Relaxed structures: P-31m Ta2N(0001) on P63/mmc Nb2AlC(0001)

1 cell of Ta2N(0001) on 3 of Nb2AlC(0001), with [2-1-10] along [1-100]; the film is strained by +1.6% and +1.6% in the plane and −1.6% along its normal. The learned potential PET-MAD placed the film on the substrate, for up to three pairs of terminations. DFT then relaxed up to 6 Å on each side of the interface, with the rest of the substrate held and the rest of the film rigid, and the same atoms of each slab alone.

The interface (6 Al, 6 C, 9 N, 12 Nb and 18 Ta atoms), relaxed in r2SCAN+rVV10:
51
Lattice="0 5.3635 0 -4.6449 -2.6817 0 0 0 40.32" pbc="T T F"
Al -4.64 -0.896 6.652
Al -3.092 1.786 6.652
Al -1.544 4.467 6.652
Nb -1.55 0.892 8.868
Nb -3.098 3.573 8.868
Nb -0.001 3.574 8.868
C -3.097 0 10.104
C -0.001 0 10.104
C -1.549 2.682 10.104
Nb -1.548 -0.894 11.357
Nb -3.097 1.788 11.357
Nb 0 1.788 11.357
Al -3.097 -1.788 13.587
Al -1.548 0.894 13.587
Al 0 3.576 13.587
Nb -1.546 -0.892 15.814
Nb -3.09 1.783 15.816
Nb -0.001 1.784 15.814
C -3.096 0.001 17.084
C -0.001 -0.001 17.082
C -1.55 2.679 17.083
Nb -3.099 -1.789 18.313
Nb -1.55 0.894 18.341
Nb -0.001 3.577 18.313
Ta -4.609 -0.884 20.771
Ta -3.129 1.796 20.767
Ta -1.548 4.416 20.77
N -1.543 0.879 21.983
Ta -3.089 -0.015 23.145
Ta -4.64 2.666 23.143
Ta -1.543 2.663 23.145
N -4.639 0.878 24.37
N -3.092 3.559 24.369
Ta -4.643 -0.91 25.601
Ta -3.093 1.772 25.601
Ta -1.544 4.455 25.6
N -1.544 0.877 26.796
Ta -3.098 -0.016 27.991
Ta -4.64 2.665 27.993
Ta -1.544 2.67 27.992
N -4.643 0.88 29.22
N -3.094 3.562 29.22
Ta -4.638 -0.908 30.438
Ta -3.094 1.77 30.435
Ta -1.546 4.45 30.438
N -1.541 0.883 31.616
Ta -3.131 -0.033 32.81
Ta -4.598 2.645 32.815
Ta -1.546 2.721 32.809
N -4.64 0.878 33.71
N -3.094 3.566 33.712

The strained slab of P-31m Ta2N(0001) alone (9 N and 18 Ta atoms), relaxed in r2SCAN+rVV10:
27
Lattice="0 5.3635 0 -4.6449 -2.6817 0 0 0 25.92" pbc="T T F"
Ta -4.561 -0.867 6.495
Ta -3.143 1.796 6.466
Ta -1.546 4.356 6.496
N -1.55 0.877 7.595
Ta -3.092 -0.007 8.822
Ta -0.02 -0.007 8.82
Ta -1.555 2.654 8.821
N -3.103 3.556 10.04
N -0.003 3.564 10.04
Ta -3.102 1.772 11.281
Ta -0.013 1.769 11.27
Ta -1.554 4.463 11.27
N -1.553 0.878 12.473
Ta -3.107 -0.015 13.669
Ta -1.553 2.671 13.669
Ta -0.004 5.348 13.67
N -3.102 3.562 14.898
N -0.007 3.562 14.897
Ta -3.103 1.771 16.112
Ta -0.002 1.774 16.115
Ta -1.555 4.451 16.115
N -1.55 0.884 17.294
Ta -3.14 -0.033 18.488
Ta -4.607 2.646 18.493
Ta -1.555 2.722 18.486
N -3.103 3.567 19.39
N -0.004 3.56 19.388

The interface (6 Al, 6 C, 9 N, 12 Nb and 18 Ta atoms), relaxed in r2SCAN+rVV10:
51
Lattice="0 5.3635 0 -4.6449 -2.6817 0 0 0 40.32" pbc="T T F"
Al -4.64 -0.896 6.602
Al -3.092 1.786 6.602
Al -1.544 4.467 6.602
Nb -1.55 0.892 8.818
Nb -3.098 3.573 8.818
Nb -0.001 3.574 8.818
C -3.097 0 10.054
C -0.001 0 10.054
C -1.549 2.682 10.054
Nb -1.548 -0.894 11.307
Nb -3.097 1.788 11.307
Nb 0 1.788 11.307
Al -3.097 -1.788 13.537
Al -1.548 0.894 13.537
Al 0 3.576 13.537
Nb -1.548 4.465 15.749
Nb -3.099 1.785 15.784
Nb 0 1.787 15.789
C -3.083 -0.009 17.003
C -1.553 2.694 17.004
C -0.013 5.355 17.007
Nb -3.071 -1.772 18.274
Nb -1.554 0.862 18.27
Nb -0.032 3.592 18.278
N -1.545 4.465 19.602
Ta -3.066 -0.01 20.775
Ta -1.553 2.699 20.776
Ta -0.001 5.335 20.769
N -3.095 1.781 21.988
Ta -1.553 0.883 23.164
Ta -3.096 3.57 23.162
Ta -0.009 3.572 23.16
N -0.002 1.782 24.393
N -1.55 4.462 24.39
Ta -3.099 -0.01 25.619
Ta -1.547 2.676 25.621
Ta -0.003 5.357 25.619
N -3.098 1.78 26.815
Ta -1.548 0.886 28.011
Ta -3.098 3.573 28.01
Ta -0.006 3.569 28.01
N -0.002 1.781 29.235
N -1.552 4.465 29.236
Ta -3.102 -0.016 30.463
Ta -0.008 -0.005 30.463
Ta -1.539 2.677 30.464
N -3.095 1.784 31.624
Ta -3.123 -1.735 32.789
Ta -1.492 0.889 32.794
Ta -0.028 3.521 32.792
N 0 1.783 33.739

The strained slab of P-31m Ta2N(0001) alone (9 N and 18 Ta atoms), relaxed in r2SCAN+rVV10:
27
Lattice="0 5.3635 0 -4.6449 -2.6817 0 0 0 26.88" pbc="T T F"
N -1.552 4.456 6.48
Ta -3.059 -0.048 7.439
Ta -0.062 -0.026 7.434
Ta -1.542 2.727 7.434
N -3.101 1.78 8.639
Ta -1.553 0.881 9.774
Ta -3.096 3.574 9.771
Ta -0.011 3.572 9.772
N -0.005 1.781 11.017
N -1.553 4.461 11.005
Ta -3.103 -0.011 12.245
Ta -1.551 2.675 12.248
Ta -0.008 5.356 12.246
N -3.102 1.779 13.441
Ta -3.102 -1.791 14.637
Ta -1.553 0.886 14.638
Ta -0.011 3.568 14.636
N -0.006 1.781 15.861
N -1.556 4.464 15.862
Ta -3.106 -0.017 17.089
Ta -0.012 -0.005 17.089
Ta -1.543 2.676 17.09
N -3.099 1.783 18.251
Ta -3.127 -1.736 19.416
Ta -1.496 0.889 19.421
Ta -0.032 3.521 19.418
N -0.004 1.783 20.365

The interface (6 Al, 6 C, 9 N, 12 Nb and 18 Ta atoms), relaxed in r2SCAN+rVV10:
51
Lattice="0 5.3635 0 -4.6449 -2.6817 0 0 0 40.32" pbc="T T F"
Al -4.64 -0.896 7.071
Al -3.092 1.786 7.071
Al -1.544 4.467 7.071
Nb -1.55 0.892 9.287
Nb -3.098 3.573 9.287
Nb -0.001 3.574 9.287
C -3.097 0 10.523
C -0.001 0 10.523
C -1.549 2.682 10.523
Nb -1.548 -0.894 11.776
Nb -3.097 1.788 11.776
Nb 0 1.788 11.776
Al -3.097 -1.788 14.006
Al -1.548 0.894 14.006
Al 0 3.576 14.006
Nb -4.644 -0.895 16.247
Nb -3.095 1.787 16.247
Nb -1.548 4.469 16.284
C -3.112 0.009 17.48
C -4.635 2.686 17.476
C -1.548 2.67 17.476
Nb -4.621 0.88 18.748
Nb -3.129 -1.805 18.751
Nb -1.55 0.93 18.752
N -3.101 1.789 20.096
N -0.003 1.791 20.096
Ta -4.638 -2.674 21.295
Ta -3.114 0.01 21.295
Ta -1.552 2.671 21.295
N -1.553 -0.892 22.496
Ta -3.1 -1.785 23.683
Ta -1.553 0.895 23.683
Ta -0.013 3.583 23.689
N -3.099 1.791 24.913
N -0.004 1.788 24.913
Ta -3.1 0.002 26.148
Ta -1.55 2.68 26.148
Ta -4.644 -2.679 26.151
N -1.55 -0.893 27.344
Ta -3.103 -1.787 28.539
Ta -1.55 0.899 28.54
Ta 0 3.576 28.541
N -3.099 1.791 29.762
N -0.003 1.79 29.761
Ta -4.644 -2.678 30.989
Ta -3.101 0.001 30.985
Ta -1.552 2.679 30.985
N -1.548 -0.89 32.173
Ta -3.15 -1.814 33.293
Ta -4.577 0.863 33.291
Ta -1.548 0.974 33.287

The strained slab of P-31m Ta2N(0001) alone (9 N and 18 Ta atoms), relaxed in r2SCAN+rVV10:
27
Lattice="0 5.3635 0 -4.6449 -2.6817 0 0 0 25.92" pbc="T T F"
N -3.106 1.784 6.46
N -0.003 1.792 6.464
Ta -4.601 -2.651 7.361
Ta -3.143 0.025 7.361
Ta -1.557 2.62 7.362
N -1.551 4.466 8.604
Ta -3.108 -1.792 9.767
Ta -1.553 0.9 9.766
Ta -0.002 3.573 9.768
N -3.098 1.785 11.01
N -0.002 1.784 11.01
Ta -3.098 -0.004 12.249
Ta -1.548 2.675 12.249
Ta -4.641 2.679 12.251
N -1.547 4.465 13.445
Ta -4.642 0.889 14.642
Ta -1.547 0.894 14.64
Ta -3.1 3.571 14.64
N -3.097 1.785 15.863
N 0 1.785 15.862
Ta -3.098 -0.004 17.085
Ta -4.641 2.68 17.09
Ta -1.55 2.673 17.086
N -1.545 4.468 18.274
Ta -4.574 0.858 19.392
Ta -1.545 0.968 19.388
Ta -3.148 3.544 19.393
